Relaxed structures: Cmcm Pd3Te2(010) on F-43m BP(110)

3 cells of Pd3Te2(010) on 6 of BP(110), with [001] along [1-1-1]; the film is strained by −1.6% and −4.6% in the plane and +4.2% along its normal. The learned potential PET-MAD placed the film on the substrate, for up to three pairs of terminations. DFT then relaxed up to 6 Å on each side of the interface, with the rest of the substrate held and the rest of the film rigid, and the same atoms of each slab alone.

The interface (84 B, 84 P, 36 Pd and 24 Te atoms), relaxed in r2SCAN+rVV10:
228
Lattice="6.4021 4.527 0 -6.4021 9.0539 0 0 0 48" pbc="T T F"
P 0.001 1.087 6.963
P -3.201 5.614 6.963
P 0.001 5.614 6.963
P 3.201 5.614 6.963
P -3.201 10.141 6.963
P 0.001 10.141 6.963
B 1.602 2.029 7.434
B -1.599 6.556 7.434
B 1.602 6.556 7.434
B 4.803 6.556 7.434
B -1.6 11.083 7.434
B 1.602 11.083 7.434
B 0 0.004 8.682
P -1.6 3.427 8.704
P 1.601 3.427 8.704
P 4.802 3.427 8.704
B -3.201 4.531 8.682
B 0 4.531 8.682
B 3.201 4.531 8.682
P -4.801 7.954 8.704
P -1.6 7.954 8.704
P 1.601 7.954 8.704
B -3.201 9.058 8.682
B 0 9.058 8.682
P 0.001 1.128 10.302
B -1.6 2.262 10.315
B 1.602 2.262 10.315
P -3.2 5.655 10.302
P 0.001 5.655 10.302
P 3.202 5.655 10.302
B -4.801 6.789 10.315
B -1.599 6.789 10.315
B 1.601 6.789 10.315
P -3.2 10.182 10.302
P 0.001 10.182 10.302
B -1.599 11.316 10.315
B 0 0 11.908
P -1.601 3.395 11.908
P 1.6 3.395 11.908
P 4.802 3.395 11.908
B -3.201 4.527 11.908
B 0 4.527 11.908
B 3.201 4.527 11.908
P -4.802 7.922 11.908
P -1.601 7.922 11.908
P 1.6 7.922 11.908
B -3.201 9.054 11.908
B 0 9.054 11.908
P 0 1.132 13.509
B -1.6 2.264 13.509
B 1.6 2.264 13.509
P -3.201 5.659 13.509
P 0 5.659 13.509
P 3.201 5.659 13.509
B -4.802 6.79 13.509
B -1.6 6.79 13.509
B 1.601 6.79 13.509
P -3.201 10.186 13.509
P 0 10.186 13.509
B -1.6 11.317 13.509
B 0 0 15.109
P -1.601 3.395 15.109
P 1.6 3.395 15.109
P 4.802 3.395 15.109
B -3.201 4.527 15.109
B 0 4.527 15.109
B 3.201 4.527 15.109
P -4.802 7.922 15.109
P -1.601 7.922 15.109
P 1.6 7.922 15.109
B -3.201 9.054 15.109
B 0 9.054 15.109
P 0 1.132 16.71
B -1.6 2.264 16.71
B 1.6 2.264 16.71
P -3.201 5.659 16.71
P 0 5.659 16.71
P 3.201 5.659 16.71
B -4.802 6.79 16.71
B -1.6 6.79 16.71
B 1.601 6.79 16.71
P -3.201 10.186 16.71
P 0 10.186 16.71
B -1.6 11.317 16.71
B 0 0 18.31
P -1.601 3.395 18.31
P 1.6 3.395 18.31
P 4.802 3.395 18.31
B -3.201 4.527 18.31
B 0 4.527 18.31
B 3.201 4.527 18.31
P -4.802 7.922 18.31
P -1.601 7.922 18.31
P 1.6 7.922 18.31
B -3.201 9.054 18.31
B 0 9.054 18.31
P 0 1.132 19.911
B -1.6 2.264 19.911
B 1.6 2.264 19.911
P -3.201 5.659 19.911
P 0 5.659 19.911
P 3.201 5.659 19.911
B -4.802 6.79 19.911
B -1.6 6.79 19.911
B 1.601 6.79 19.911
P -3.201 10.186 19.911
P 0 10.186 19.911
B -1.6 11.317 19.911
B 0 0 21.511
P -1.601 3.395 21.511
P 1.6 3.395 21.511
P 4.802 3.395 21.511
B -3.201 4.527 21.511
B 0 4.527 21.511
B 3.201 4.527 21.511
P -4.802 7.922 21.511
P -1.601 7.922 21.511
P 1.6 7.922 21.511
B -3.201 9.054 21.511
B 0 9.054 21.511
P 0.004 1.132 23.109
B -1.6 2.264 23.102
B 1.604 2.263 23.119
P -3.205 5.659 23.115
P 0.003 5.657 23.11
P 3.2 5.659 23.128
B -4.799 6.791 23.117
B -1.603 6.79 23.1
B 1.602 6.787 23.127
P -3.205 10.185 23.12
P 0.004 10.185 23.107
B -1.604 11.316 23.103
P -1.603 3.401 24.69
P 1.608 3.386 24.739
P 4.799 3.404 24.691
B 0.016 4.519 24.701
B 3.193 4.527 24.746
P -4.797 7.915 24.733
P -1.607 7.926 24.688
B -6.391 9.047 24.702
B 0.004 9.041 24.695
B -3.207 9.056 24.729
B 3.195 9.053 24.721
P 1.607 7.92 24.75
B -1.593 6.768 26.232
B 4.81 6.772 26.237
B -1.599 11.3 26.249
P -0.004 1.143 26.288
P -3.186 5.657 26.342
P -0.008 5.661 26.292
P -0.011 10.183 26.272
B 1.593 2.261 26.371
P 3.217 5.665 26.387
B 1.594 6.779 26.391
P -3.192 10.173 26.374
B 1.59 11.308 26.357
B 3.265 8.927 27.841
B -0.098 9.039 27.827
P -1.545 12.46 27.794
B -0.051 0.079 27.89
P -1.532 3.28 27.869
B 3.214 4.41 27.936
B -0.087 4.572 27.863
P -1.551 7.758 27.884
B -3.156 8.901 27.886
P 1.537 3.474 27.968
P -4.844 7.992 27.956
P 1.564 8.049 28.01
Pd -1.007 5.941 29.433
Pd -0.634 1.625 29.457
Te -0.866 10.536 29.485
Pd 2.951 9.211 29.965
Pd -3.211 9.564 29.976
Pd -4.97 7.044 30.088
Pd 1.714 2.805 30.163
Te 3.523 4.756 30.395
Te 1.018 7.624 30.854
Te -0.79 3.832 31.013
Te -2.643 7.068 31.211
Te -5.529 9.476 31.222
Pd -1.038 9.172 31.892
Pd -0.896 12.128 31.862
Pd 1.262 5.239 32.084
Pd 3.441 6.976 32.056
Pd 1.529 9.92 32.264
Pd -3.279 11.065 32.308
Pd -0.899 3.761 33.724
Pd -2.98 6.746 33.812
Pd -5.238 9.808 33.842
Te 4.906 5.638 34.103
Te 1.771 3.412 34.17
Te -0.301 6.38 34.201
Te 2.847 8.633 34.233
Te -2.494 9.392 34.236
Te 0.658 11.665 34.164
Pd 2.321 6.008 34.733
Pd 0.18 9.032 34.676
Pd -1.99 12.053 34.69
Pd 0.266 4.563 36.285
Pd 4.322 7.456 36.285
Pd -1.868 7.581 36.285
Pd 2.188 10.474 36.285
Pd -4.002 10.599 36.285
Pd 0.054 13.492 36.285
Te 2.293 6.01 37.391
Te 0.159 9.028 37.391
Te -1.975 12.046 37.391
Te 0.158 2.234 37.59
Te -1.977 5.252 37.59
Te -4.111 8.27 37.59
Pd 2.16 3.65 38.711
Pd 4.553 5.345 38.716
Pd 0.026 6.668 38.711
Pd 2.418 8.363 38.716
Pd -2.108 9.686 38.711
Pd 0.284 11.38 38.716
Pd 0.164 2.223 40.217
Pd -1.97 5.241 40.217
Pd -4.104 8.259 40.217
Te 0.691 4.863 40.905
Te 3.903 7.136 40.904
Te -1.443 7.881 40.905
Te 1.769 10.154 40.904
Te -3.577 10.899 40.905
Te -0.365 13.172 40.904
Pd 3.362 4.488 41.034
Pd 1.228 7.506 41.034
Pd -0.906 10.524 41.034

The strained slab of Cmcm Pd3Te2(010) alone (36 Pd and 24 Te atoms), relaxed in r2SCAN+rVV10:
60
Lattice="6.4021 4.527 0 -6.4021 9.0539 0 0 0 25.6" pbc="T T F"
Pd -0.954 1.401 7.248
Pd -3.092 4.423 7.248
Pd -0.785 6.05 7.249
Pd -5.219 7.435 7.248
Pd -2.914 9.065 7.249
Pd 1.35 3.033 7.25
Te 3.398 4.481 7.92
Te 1.264 7.499 7.92
Te -0.869 10.518 7.92
Te -0.872 3.725 8.316
Te -3.002 6.744 8.323
Te -5.136 9.76 8.315
Pd 1.19 5.182 9.389
Pd 3.469 6.796 9.388
Pd -0.942 8.201 9.39
Pd 1.336 9.815 9.39
Pd -3.077 11.219 9.388
Pd -0.797 12.833 9.388
Pd -0.87 3.726 10.998
Pd -3.004 6.743 11.002
Pd -5.138 9.761 10.997
Te 1.814 3.359 11.46
Te 4.981 5.601 11.459
Te -0.319 6.377 11.461
Te 2.846 8.618 11.461
Te -2.454 9.396 11.461
Te 0.712 11.637 11.46
Pd 2.331 5.988 12.002
Pd 0.196 9.007 12.002
Pd -1.938 12.026 12.002
Pd -2.045 2.91 13.571
Pd 0.301 4.543 13.571
Pd -4.179 5.928 13.571
Pd -1.833 7.561 13.571
Pd -6.313 8.946 13.571
Pd -3.967 10.579 13.571
Te 2.327 5.99 14.677
Te 0.193 9.008 14.677
Te -1.941 12.026 14.677
Te 0.192 2.215 14.876
Te -1.942 5.233 14.876
Te -4.076 8.251 14.876
Pd 2.194 3.631 15.997
Pd 4.587 5.325 16.002
Pd 0.06 6.649 15.997
Pd 2.453 8.343 16.002
Pd -2.074 9.667 15.997
Pd 0.319 11.361 16.002
Pd 0.198 2.204 17.503
Pd -1.935 5.222 17.503
Pd -4.07 8.24 17.503
Te 0.725 4.844 18.191
Te 3.938 7.117 18.19
Te -1.409 7.862 18.191
Te 1.804 10.135 18.19
Te -3.543 10.88 18.191
Te -0.33 13.153 18.19
Pd 3.396 4.469 18.32
Pd 1.262 7.487 18.32
Pd -0.872 10.505 18.32

The interface (84 B, 84 P, 36 Pd and 24 Te atoms), relaxed in r2SCAN+rVV10:
228
Lattice="6.4021 4.527 0 -6.4021 9.0539 0 0 0 48" pbc="T T F"
P 0.001 1.087 6.835
P -3.201 5.614 6.835
P 0.001 5.614 6.835
P 3.201 5.614 6.835
P -3.201 10.141 6.835
P 0.001 10.141 6.835
B 1.602 2.029 7.305
B -1.599 6.556 7.305
B 1.602 6.556 7.305
B 4.803 6.556 7.305
B -1.6 11.083 7.305
B 1.602 11.083 7.305
B 0 0.004 8.553
P -1.6 3.427 8.576
P 1.601 3.427 8.576
P 4.802 3.427 8.576
B -3.201 4.531 8.553
B 0 4.531 8.553
B 3.201 4.531 8.553
P -4.801 7.954 8.576
P -1.6 7.954 8.576
P 1.601 7.954 8.576
B -3.201 9.058 8.553
B 0 9.058 8.553
P 0.001 1.128 10.174
B -1.6 2.262 10.187
B 1.602 2.262 10.187
P -3.2 5.655 10.174
P 0.001 5.655 10.174
P 3.202 5.655 10.174
B -4.801 6.789 10.187
B -1.599 6.789 10.187
B 1.601 6.789 10.187
P -3.2 10.182 10.174
P 0.001 10.182 10.174
B -1.599 11.316 10.187
B 0 0 11.78
P -1.601 3.395 11.78
P 1.6 3.395 11.78
P 4.802 3.395 11.78
B -3.201 4.527 11.78
B 0 4.527 11.78
B 3.201 4.527 11.78
P -4.802 7.922 11.78
P -1.601 7.922 11.78
P 1.6 7.922 11.78
B -3.201 9.054 11.78
B 0 9.054 11.78
P 0 1.132 13.38
B -1.6 2.264 13.38
B 1.6 2.264 13.38
P -3.201 5.659 13.38
P 0 5.659 13.38
P 3.201 5.659 13.38
B -4.802 6.79 13.38
B -1.6 6.79 13.38
B 1.601 6.79 13.38
P -3.201 10.186 13.38
P 0 10.186 13.38
B -1.6 11.317 13.38
B 0 0 14.981
P -1.601 3.395 14.981
P 1.6 3.395 14.981
P 4.802 3.395 14.981
B -3.201 4.527 14.981
B 0 4.527 14.981
B 3.201 4.527 14.981
P -4.802 7.922 14.981
P -1.601 7.922 14.981
P 1.6 7.922 14.981
B -3.201 9.054 14.981
B 0 9.054 14.981
P 0 1.132 16.581
B -1.6 2.264 16.581
B 1.6 2.264 16.581
P -3.201 5.659 16.581
P 0 5.659 16.581
P 3.201 5.659 16.581
B -4.802 6.79 16.581
B -1.6 6.79 16.581
B 1.601 6.79 16.581
P -3.201 10.186 16.581
P 0 10.186 16.581
B -1.6 11.317 16.581
B 0 0 18.182
P -1.601 3.395 18.182
P 1.6 3.395 18.182
P 4.802 3.395 18.182
B -3.201 4.527 18.182
B 0 4.527 18.182
B 3.201 4.527 18.182
P -4.802 7.922 18.182
P -1.601 7.922 18.182
P 1.6 7.922 18.182
B -3.201 9.054 18.182
B 0 9.054 18.182
P 0 1.132 19.782
B -1.6 2.264 19.782
B 1.6 2.264 19.782
P -3.201 5.659 19.782
P 0 5.659 19.782
P 3.201 5.659 19.782
B -4.802 6.79 19.782
B -1.6 6.79 19.782
B 1.601 6.79 19.782
P -3.201 10.186 19.782
P 0 10.186 19.782
B -1.6 11.317 19.782
B 0 0 21.383
P -1.601 3.395 21.383
P 1.6 3.395 21.383
P 4.802 3.395 21.383
B -3.201 4.527 21.383
B 0 4.527 21.383
B 3.201 4.527 21.383
P -4.802 7.922 21.383
P -1.601 7.922 21.383
P 1.6 7.922 21.383
B -3.201 9.054 21.383
B 0 9.054 21.383
P -0.005 1.133 22.979
B 1.6 2.259 22.969
P -3.206 5.662 22.989
P -0.003 5.654 22.981
P 3.2 5.662 22.988
B -4.804 6.796 22.989
B -1.601 6.788 22.987
B 1.594 6.791 22.968
B 4.795 6.789 22.989
P -3.202 10.182 22.989
P -0.005 10.19 22.993
B -1.607 11.314 22.995
P -1.619 3.396 24.595
P 1.609 3.397 24.554
P 4.797 3.393 24.609
B -0.011 4.506 24.575
B 3.207 4.531 24.599
B 6.386 4.521 24.574
P -4.802 7.929 24.597
P -1.603 7.915 24.597
P 1.587 7.931 24.55
B -3.192 9.053 24.6
B -0.011 9.062 24.604
B 3.187 9.055 24.59
P -0.008 1.166 26.14
B 1.598 2.23 26.095
B 1.572 6.782 26.095
B -1.614 2.284 26.229
P -3.231 5.644 26.215
P -0.002 5.645 26.161
P 3.16 5.674 26.223
B -1.61 6.737 26.19
B -4.798 6.797 26.201
P -3.188 10.184 26.21
P 0.014 10.199 26.239
B -1.59 11.321 26.253
B 0.086 0.082 27.718
P 1.503 3.261 27.719
B 3.095 4.41 27.723
B 0.072 4.532 27.747
P 1.566 7.799 27.727
P -1.567 7.916 27.736
P -1.617 3.498 27.829
P 4.821 3.558 27.78
P -4.802 7.959 27.779
B -3.159 9.006 27.787
B 0.021 8.991 27.767
B 3.116 8.978 27.768
Pd 1.451 5.958 29.221
Pd 0.749 1.534 29.299
Pd -0.109 9.978 29.728
Te -2.85 10.137 29.787
Pd 3.8 3.888 29.901
Te 2.554 9.851 29.861
Te 4.467 6.543 30.033
Te -0.767 7.266 30.263
Te 0.367 12.698 30.614
Te 1.094 3.922 30.828
Pd -1.495 4.696 31.047
Pd -3.336 7.688 31.05
Pd 2.625 7.656 31.602
Pd -1.196 9.163 32.31
Pd 5.161 4.76 32.396
Pd 0.558 5.991 32.531
Pd 2.794 3.242 32.702
Pd 1.031 11.078 32.653
Te 0.686 1.744 33.529
Te -3.281 8.016 33.644
Te 1.003 8.582 33.626
Te -1.528 4.745 33.662
Te 3.003 5.738 33.675
Te -1.367 11.495 33.783
Pd -1.049 7.127 34.81
Pd 0.905 4.207 34.906
Pd -3.643 5.732 34.928
Pd -5.745 8.501 34.908
Pd -1.384 2.49 35.002
Pd -3.508 10.297 34.959
Pd 2.923 5.621 36.482
Pd 0.789 8.639 36.482
Pd -1.345 11.657 36.482
Te 2.404 2.988 37.005
Te 5.578 5.235 37.005
Te 0.27 6.006 37.005
Te 3.444 8.253 37.005
Te -1.864 9.024 37.005
Te 1.31 11.271 37.005
Pd -0.279 3.357 37.463
Pd -2.413 6.375 37.463
Pd -4.547 9.393 37.463
Pd 1.786 4.818 39.064
Pd 4.057 6.423 39.064
Pd -0.348 7.836 39.064
Pd 1.923 9.441 39.064
Pd -2.482 10.854 39.064
Pd -0.211 12.459 39.064
Te -0.276 3.356 40.136
Te -2.41 6.374 40.136
Te -4.544 9.392 40.136
Te 3.996 4.118 40.584
Te 1.862 7.136 40.584
Te -0.272 10.154 40.584
Pd -0.359 1.033 41.188
Pd 1.95 2.665 41.178
Pd -2.494 4.051 41.188
Pd -0.184 5.683 41.178
Pd -4.627 7.069 41.188
Pd -2.318 8.701 41.178

The strained slab of Cmcm Pd3Te2(010) alone (36 Pd and 24 Te atoms), relaxed in r2SCAN+rVV10:
60
Lattice="6.4021 4.527 0 -6.4021 9.0539 0 0 0 25.6" pbc="T T F"
Te -1.464 7.636 6.725
Pd -0.484 9.944 7.717
Pd 3.751 4.126 7.866
Te 2.222 9.66 7.877
Te 0.014 12.666 7.898
Te 4.439 6.634 7.992
Te 1.098 4.632 8.114
Pd 0.728 7.413 8.065
Te -3.171 10.48 8.143
Pd -1.455 5.647 8.563
Pd -3.362 7.656 8.598
Pd 0.563 2.027 8.682
Pd 2.857 7.844 9.84
Pd 0.733 11.063 9.985
Pd 5.263 4.774 10.118
Pd -1.639 9.312 10.174
Pd 2.655 3.228 10.26
Pd 0.683 6.026 10.424
Te -1.538 4.798 11.125
Te -3.565 7.778 11.246
Te 0.688 1.807 11.324
Te 0.736 8.607 11.364
Te 3.042 5.628 11.47
Te -1.428 11.59 11.488
Pd -1.245 7.114 12.509
Pd -1.443 2.611 12.642
Pd 0.924 4.164 12.605
Pd -3.634 5.496 12.584
Pd -5.772 8.502 12.572
Pd -3.46 10.147 12.595
Pd 2.898 5.586 14.158
Pd 0.764 8.604 14.158
Pd -1.37 11.622 14.158
Te 2.379 2.954 14.682
Te 5.553 5.2 14.682
Te 0.245 5.972 14.682
Te 3.419 8.218 14.682
Te -1.889 8.99 14.682
Te 1.285 11.236 14.682
Pd -0.304 3.322 15.14
Pd -2.438 6.34 15.14
Pd -4.572 9.358 15.14
Pd 1.761 4.784 16.74
Pd 4.032 6.388 16.741
Pd -0.373 7.802 16.74
Pd 1.898 9.406 16.741
Pd -2.507 10.82 16.74
Pd -0.236 12.424 16.741
Te -0.3 3.322 17.813
Te -2.434 6.34 17.813
Te -4.568 9.358 17.813
Te 3.971 4.083 18.26
Te 1.837 7.101 18.26
Te -0.297 10.119 18.26
Pd -0.384 0.999 18.864
Pd 1.925 2.631 18.854
Pd -2.518 4.016 18.864
Pd -0.208 5.649 18.854
Pd -4.652 7.034 18.864
Pd -2.343 8.667 18.854

The interface (84 B, 84 P, 36 Pd and 24 Te atoms), relaxed in r2SCAN+rVV10:
228
Lattice="6.4021 4.527 0 -6.4021 9.0539 0 0 0 50.4" pbc="T T F"
P 0.001 1.087 6.987
P -3.201 5.614 6.987
P 0.001 5.614 6.987
P 3.201 5.614 6.987
P -3.201 10.141 6.987
P 0.001 10.141 6.987
B 1.602 2.029 7.457
B -1.599 6.556 7.457
B 1.602 6.556 7.457
B 4.803 6.556 7.457
B -1.6 11.083 7.457
B 1.602 11.083 7.457
B 0 0.004 8.705
P -1.6 3.427 8.728
P 1.601 3.427 8.728
P 4.802 3.427 8.728
B -3.201 4.531 8.705
B 0 4.531 8.705
B 3.201 4.531 8.705
P -4.801 7.954 8.728
P -1.6 7.954 8.728
P 1.601 7.954 8.728
B -3.201 9.058 8.705
B 0 9.058 8.705
P 0.001 1.128 10.325
B -1.6 2.262 10.338
B 1.602 2.262 10.338
P -3.2 5.655 10.325
P 0.001 5.655 10.325
P 3.202 5.655 10.325
B -4.801 6.789 10.338
B -1.599 6.789 10.338
B 1.601 6.789 10.338
P -3.2 10.182 10.325
P 0.001 10.182 10.325
B -1.599 11.316 10.338
B 0 0 11.932
P -1.601 3.395 11.932
P 1.6 3.395 11.932
P 4.802 3.395 11.932
B -3.201 4.527 11.932
B 0 4.527 11.932
B 3.201 4.527 11.932
P -4.802 7.922 11.932
P -1.601 7.922 11.932
P 1.6 7.922 11.932
B -3.201 9.054 11.932
B 0 9.054 11.932
P 0 1.132 13.532
B -1.6 2.264 13.532
B 1.6 2.264 13.532
P -3.201 5.659 13.532
P 0 5.659 13.532
P 3.201 5.659 13.532
B -4.802 6.79 13.532
B -1.6 6.79 13.532
B 1.601 6.79 13.532
P -3.201 10.186 13.532
P 0 10.186 13.532
B -1.6 11.317 13.532
B 0 0 15.133
P -1.601 3.395 15.133
P 1.6 3.395 15.133
P 4.802 3.395 15.133
B -3.201 4.527 15.133
B 0 4.527 15.133
B 3.201 4.527 15.133
P -4.802 7.922 15.133
P -1.601 7.922 15.133
P 1.6 7.922 15.133
B -3.201 9.054 15.133
B 0 9.054 15.133
P 0 1.132 16.733
B -1.6 2.264 16.733
B 1.6 2.264 16.733
P -3.201 5.659 16.733
P 0 5.659 16.733
P 3.201 5.659 16.733
B -4.802 6.79 16.733
B -1.6 6.79 16.733
B 1.601 6.79 16.733
P -3.201 10.186 16.733
P 0 10.186 16.733
B -1.6 11.317 16.733
B 0 0 18.334
P -1.601 3.395 18.334
P 1.6 3.395 18.334
P 4.802 3.395 18.334
B -3.201 4.527 18.334
B 0 4.527 18.334
B 3.201 4.527 18.334
P -4.802 7.922 18.334
P -1.601 7.922 18.334
P 1.6 7.922 18.334
B -3.201 9.054 18.334
B 0 9.054 18.334
P 0 1.132 19.934
B -1.6 2.264 19.934
B 1.6 2.264 19.934
P -3.201 5.659 19.934
P 0 5.659 19.934
P 3.201 5.659 19.934
B -4.802 6.79 19.934
B -1.6 6.79 19.934
B 1.601 6.79 19.934
P -3.201 10.186 19.934
P 0 10.186 19.934
B -1.6 11.317 19.934
B 0 0 21.535
P -1.601 3.395 21.535
P 1.6 3.395 21.535
P 4.802 3.395 21.535
B -3.201 4.527 21.535
B 0 4.527 21.535
B 3.201 4.527 21.535
P -4.802 7.922 21.535
P -1.601 7.922 21.535
P 1.6 7.922 21.535
B -3.201 9.054 21.535
B 0 9.054 21.535
P 0.002 1.135 23.133
B 1.603 2.264 23.135
P -3.198 5.669 23.137
P -0.002 5.662 23.132
P 3.202 5.658 23.129
B -4.801 6.796 23.147
B -1.598 6.801 23.142
B 1.598 6.793 23.121
B 4.799 6.79 23.132
P -3.201 10.185 23.141
P 0.002 10.187 23.15
B -1.596 11.312 23.137
P -1.604 3.396 24.737
P 1.607 3.391 24.739
B -0.004 4.514 24.718
B 3.213 4.512 24.716
P 1.595 7.934 24.71
B -6.397 9.047 24.727
B -3.195 9.053 24.746
B 3.197 9.057 24.729
P -1.59 12.44 24.741
P -4.798 7.921 24.769
P -1.595 7.93 24.758
B -0.002 9.071 24.768
B 1.607 6.742 26.234
P 0.012 1.177 26.324
P -0.008 5.676 26.322
P 3.197 5.661 26.289
B 4.792 6.786 26.332
B 1.607 2.276 26.351
P -3.194 5.702 26.352
B -1.602 6.803 26.359
P -3.198 10.21 26.374
P 0.011 10.18 26.426
B -1.596 11.316 26.368
B 1.589 11.323 26.392
B 0.012 4.287 27.613
B 3.248 8.811 27.591
B 0.063 13.411 27.649
B -3.162 8.813 27.666
P 1.65 7.822 27.824
P 4.756 3.536 27.897
B 3.105 4.575 27.857
B 0.04 8.907 27.906
P 1.599 3.34 28.047
P -1.575 3.344 28.058
P -1.585 7.819 28.093
P -4.788 7.905 28.135
Te 2.655 5.872 29.835
Te 0.638 9.436 30.097
Te -1.999 11.644 30.224
Pd 2.249 3.618 31.264
Pd 2.656 8.246 31.295
Pd 4.755 4.999 31.427
Pd 0.166 6.947 31.357
Pd -1.679 9.316 31.392
Pd 0.336 11.677 31.419
Pd -1.857 5.325 32.772
Pd 0.39 2.188 32.9
Te 0.756 4.871 33.044
Pd -3.854 8.155 32.994
Te 4.191 7.109 33.091
Te 1.964 10.088 33.29
Te -3.412 10.799 33.269
Te -1.195 7.824 33.486
Te -0.165 13.197 33.512
Pd 3.361 4.646 33.913
Pd 1.594 7.287 33.927
Pd -0.706 10.511 33.894
Pd -2.946 4.439 35.444
Pd -0.805 1.436 35.521
Pd 1.549 3.023 35.467
Pd -0.586 6.001 35.484
Pd -5.042 7.386 35.528
Pd -2.75 9.105 35.531
Te 3.562 4.48 36.536
Te 1.428 7.498 36.536
Te -0.706 10.516 36.536
Te -0.706 3.723 36.83
Te -2.84 6.74 36.83
Te -4.973 9.758 36.83
Pd 1.321 5.156 37.848
Pd -0.813 8.174 37.848
Pd -2.947 11.192 37.848
Pd 3.663 6.818 37.851
Pd 1.529 9.836 37.851
Pd -0.605 12.854 37.851
Pd -0.706 3.719 39.444
Pd -2.84 6.737 39.444
Pd -4.974 9.755 39.444
Te 1.996 3.365 40.136
Te 5.134 5.583 40.142
Te -0.138 6.383 40.136
Te 3 8.601 40.142
Te -2.272 9.401 40.136
Te 0.866 11.619 40.142
Pd 2.496 5.983 40.361
Pd 0.362 9.001 40.361
Pd -1.772 12.019 40.361
Pd -1.815 2.934 41.98
Pd 0.417 4.513 41.978
Pd -3.949 5.952 41.98
Pd -1.717 7.531 41.978
Pd -6.083 8.97 41.98
Pd -3.851 10.549 41.978
Te 0.366 2.213 43.448
Te -1.768 5.231 43.448
Te -3.902 8.249 43.448

The strained slab of Cmcm Pd3Te2(010) alone (36 Pd and 24 Te atoms), relaxed in r2SCAN+rVV10:
60
Lattice="6.4021 4.527 0 -6.4021 9.0539 0 0 0 26.88" pbc="T T F"
Te 2.514 6.008 6.682
Te 0.39 9.033 6.679
Te -1.757 12.031 6.679
Pd 2.464 3.705 8.129
Pd 4.71 5.283 8.128
Pd 0.322 6.733 8.13
Pd 2.572 8.311 8.129
Pd -1.8 9.729 8.128
Pd 0.435 11.334 8.128
Pd 0.392 2.224 9.625
Pd -1.76 5.264 9.633
Pd -3.883 8.267 9.648
Te 0.874 4.847 9.964
Te 4.163 7.166 9.963
Te -1.243 7.874 9.995
Te 2.009 10.177 9.981
Te -3.379 10.888 9.974
Te -0.12 13.196 9.985
Pd 3.568 4.521 10.692
Pd 1.474 7.486 10.692
Pd -0.687 10.54 10.691
Pd -0.777 1.419 12.267
Pd 1.539 3.053 12.267
Pd -2.915 4.439 12.269
Pd -0.597 6.073 12.271
Pd -5.046 7.45 12.273
Pd -2.731 9.094 12.275
Te 3.579 4.502 13.295
Te 1.445 7.52 13.295
Te -0.689 10.538 13.295
Te -0.688 3.745 13.589
Te -2.822 6.763 13.589
Te -4.956 9.781 13.589
Pd 1.339 5.179 14.607
Pd 3.681 6.84 14.61
Pd -0.795 8.197 14.607
Pd 1.546 9.858 14.61
Pd -2.929 11.215 14.607
Pd -0.588 12.876 14.61
Pd -0.689 3.741 16.203
Pd -2.823 6.76 16.203
Pd -4.957 9.777 16.203
Te 2.013 3.387 16.895
Te 5.151 5.606 16.901
Te -0.121 6.405 16.895
Te 3.017 8.623 16.901
Te -2.255 9.423 16.895
Te 0.883 11.642 16.901
Pd 2.513 6.005 17.12
Pd 0.38 9.023 17.12
Pd -1.755 12.041 17.12
Pd -1.798 2.956 18.739
Pd 0.435 4.535 18.737
Pd -3.932 5.974 18.739
Pd -1.7 7.553 18.737
Pd -6.066 8.992 18.739
Pd -3.833 10.571 18.737
Te 0.383 2.236 20.207
Te -1.751 5.254 20.207
Te -3.885 8.271 20.207
